Relaxed structures: In0.125Al0.6875Ga0.1875P/Al0.875Ga0.125As0.9375P0.0625 on In0.25Ga0.75P(001)

Each layer is strained to the substrate's lattice, and an alloy is one quasirandom cell.

Bulk In0.125Al0.6875Ga0.1875P, strained in its (001) plane (11 Al, 3 Ga, 2 In and 16 P atoms), relaxed in r2SCAN+rVV10:
32
Lattice="7.8461 0 0 0 7.8461 0 0 0 10.941" pbc="T T T"
In 3.943 3.937 0.659
Al 7.83 3.94 0.661
Al 3.936 7.828 0.658
Al 7.831 7.83 0.66
P 1.962 7.748 1.967
P 5.985 3.921 2.138
P 1.867 4.019 2.051
P 5.883 7.844 2.052
In 1.948 1.942 3.444
Al 5.899 1.946 3.448
Ga 1.947 5.901 3.443
Al 5.898 5.897 3.442
P 3.923 5.887 4.788
P 7.845 5.898 4.812
P 4.017 1.962 4.873
P 7.75 1.955 4.899
Ga 3.936 3.942 6.179
Al 7.834 3.943 6.181
Al 3.936 7.83 6.176
Al 7.834 7.831 6.177
P 1.951 0.003 7.497
P 1.962 3.924 7.522
P 5.886 3.933 7.546
P 5.896 7.834 7.52
Al 1.948 1.948 8.867
Al 5.9 1.946 8.868
Ga 1.945 5.9 8.858
Al 5.897 5.898 8.862
P 3.931 5.98 10.148
P 3.923 1.863 10.172
P 7.832 5.884 10.231
P 0.002 1.963 10.257

Bulk Al0.875Ga0.125As0.9375P0.0625, strained in its (001) plane (14 Al, 15 As, 2 Ga and 1 P atoms), relaxed in r2SCAN+rVV10:
32
Lattice="7.8461 0 0 0 7.8461 0 0 0 11.4962" pbc="T T T"
Al 3.924 3.925 0.719
Al 7.845 3.925 0.719
Al 3.966 7.845 0.758
Al 7.803 7.845 0.757
As 1.961 0.002 2.152
P 5.885 0.001 2.156
As 1.962 3.923 2.157
As 5.884 3.919 2.157
Al 5.885 1.916 3.558
Al 1.961 1.958 3.595
Al 1.96 5.89 3.589
Ga 5.883 5.926 3.557
As 3.933 1.958 5.017
As 7.836 1.956 5.016
As 3.928 5.887 5.017
As 7.84 5.891 5.016
Ga 3.925 0 6.463
Al 7.844 0.001 6.46
Al 3.932 3.922 6.459
Al 7.838 3.922 6.455
As 1.958 -0.001 7.902
As 5.888 0 7.904
As 1.961 3.924 7.902
As 5.885 3.923 7.905
Al 5.883 1.962 9.343
Al 5.883 5.884 9.343
Al 1.963 1.956 9.351
Al 1.963 5.891 9.35
As 3.93 1.952 10.792
As 7.839 1.951 10.791
As 3.929 5.895 10.791
As 7.84 5.896 10.789

A superlattice of the two layers (37 Al, 22 As, 7 Ga, 4 In and 26 P atoms), relaxed in r2SCAN:
96
Lattice="7.8461 0 0 0 7.8461 0 0 0 33.6589" pbc="T T T"
In 3.963 3.943 0.65
Al 7.811 3.946 0.674
Al 3.948 7.823 0.684
Al 7.823 7.826 0.687
P 1.872 4.027 2.037
P 1.964 7.742 1.977
P 5.884 7.844 2.082
P 5.981 3.923 2.16
In 1.949 1.95 3.44
Al 5.898 1.949 3.468
Ga 1.948 5.895 3.452
Al 5.898 5.896 3.464
P 0.002 5.896 4.823
P 3.921 5.886 4.801
P 4.012 1.963 4.881
P 7.755 1.956 4.906
Ga 3.936 3.942 6.189
Al 7.836 3.942 6.189
Al 3.934 7.832 6.184
Al 7.836 7.832 6.185
P 1.951 0.004 7.503
P 1.962 3.924 7.528
P 5.896 7.835 7.525
P 5.888 3.933 7.55
Al 1.949 1.949 8.87
Al 5.9 1.948 8.872
Ga 1.946 5.899 8.861
Al 5.897 5.896 8.866
P 3.923 1.867 10.173
P 7.834 5.881 10.232
P 3.93 5.975 10.152
P 0.004 1.966 10.255
In 3.937 3.935 11.611
Al 7.836 3.939 11.605
Al 3.937 7.829 11.591
Al 7.833 7.831 11.589
P 1.961 7.752 12.896
P 1.862 4.014 13.013
P 5.887 7.844 12.973
P 5.989 3.919 13.074
In 1.943 1.924 14.399
Al 5.905 1.937 14.371
Ga 1.94 5.918 14.382
Al 5.902 5.904 14.363
P 3.932 5.898 15.708
P 7.833 5.917 15.75
P 4.035 1.947 15.803
P 7.732 1.933 15.847
Al 3.944 3.944 17.07
Al 7.825 3.946 17.086
Al 3.984 7.823 17.12
Al 7.786 7.824 17.162
As 1.966 3.925 18.492
As 5.879 3.941 18.537
As 1.973 7.844 18.506
P 5.874 7.821 18.552
Al 5.881 1.918 19.913
Al 1.964 1.961 19.938
Al 1.963 5.884 19.939
Ga 5.878 5.92 19.954
As 3.929 1.962 21.369
As 7.839 1.956 21.364
As 0.006 5.889 21.381
As 3.915 5.883 21.387
Al 0.001 0.004 22.814
Ga 3.92 0.004 22.816
Al 3.927 3.918 22.816
Al 7.842 3.918 22.809
As 1.958 0.001 24.259
As 5.886 0.001 24.255
As 1.962 3.923 24.255
As 5.883 3.923 24.251
Al 1.966 1.959 25.698
Al 5.878 1.965 25.69
Al 1.966 5.888 25.699
Al 5.878 5.882 25.691
As 3.927 1.956 27.142
As 7.84 1.962 27.122
As 3.928 5.892 27.147
As 7.84 5.886 27.127
Al 3.962 0.004 28.602
Al 7.808 0.004 28.561
Al 0.002 3.921 28.563
Al 3.92 3.921 28.575
As 1.939 0.006 29.977
P 5.907 0.015 29.963
As 1.956 3.919 30.019
As 5.889 3.909 30.002
Al 1.937 1.943 31.446
Al 5.91 1.902 31.402
Al 1.936 5.904 31.427
Ga 5.909 5.944 31.351
As 3.936 1.849 32.811
As 3.949 5.995 32.766
As 7.834 1.956 32.913
As 7.815 5.894 32.866
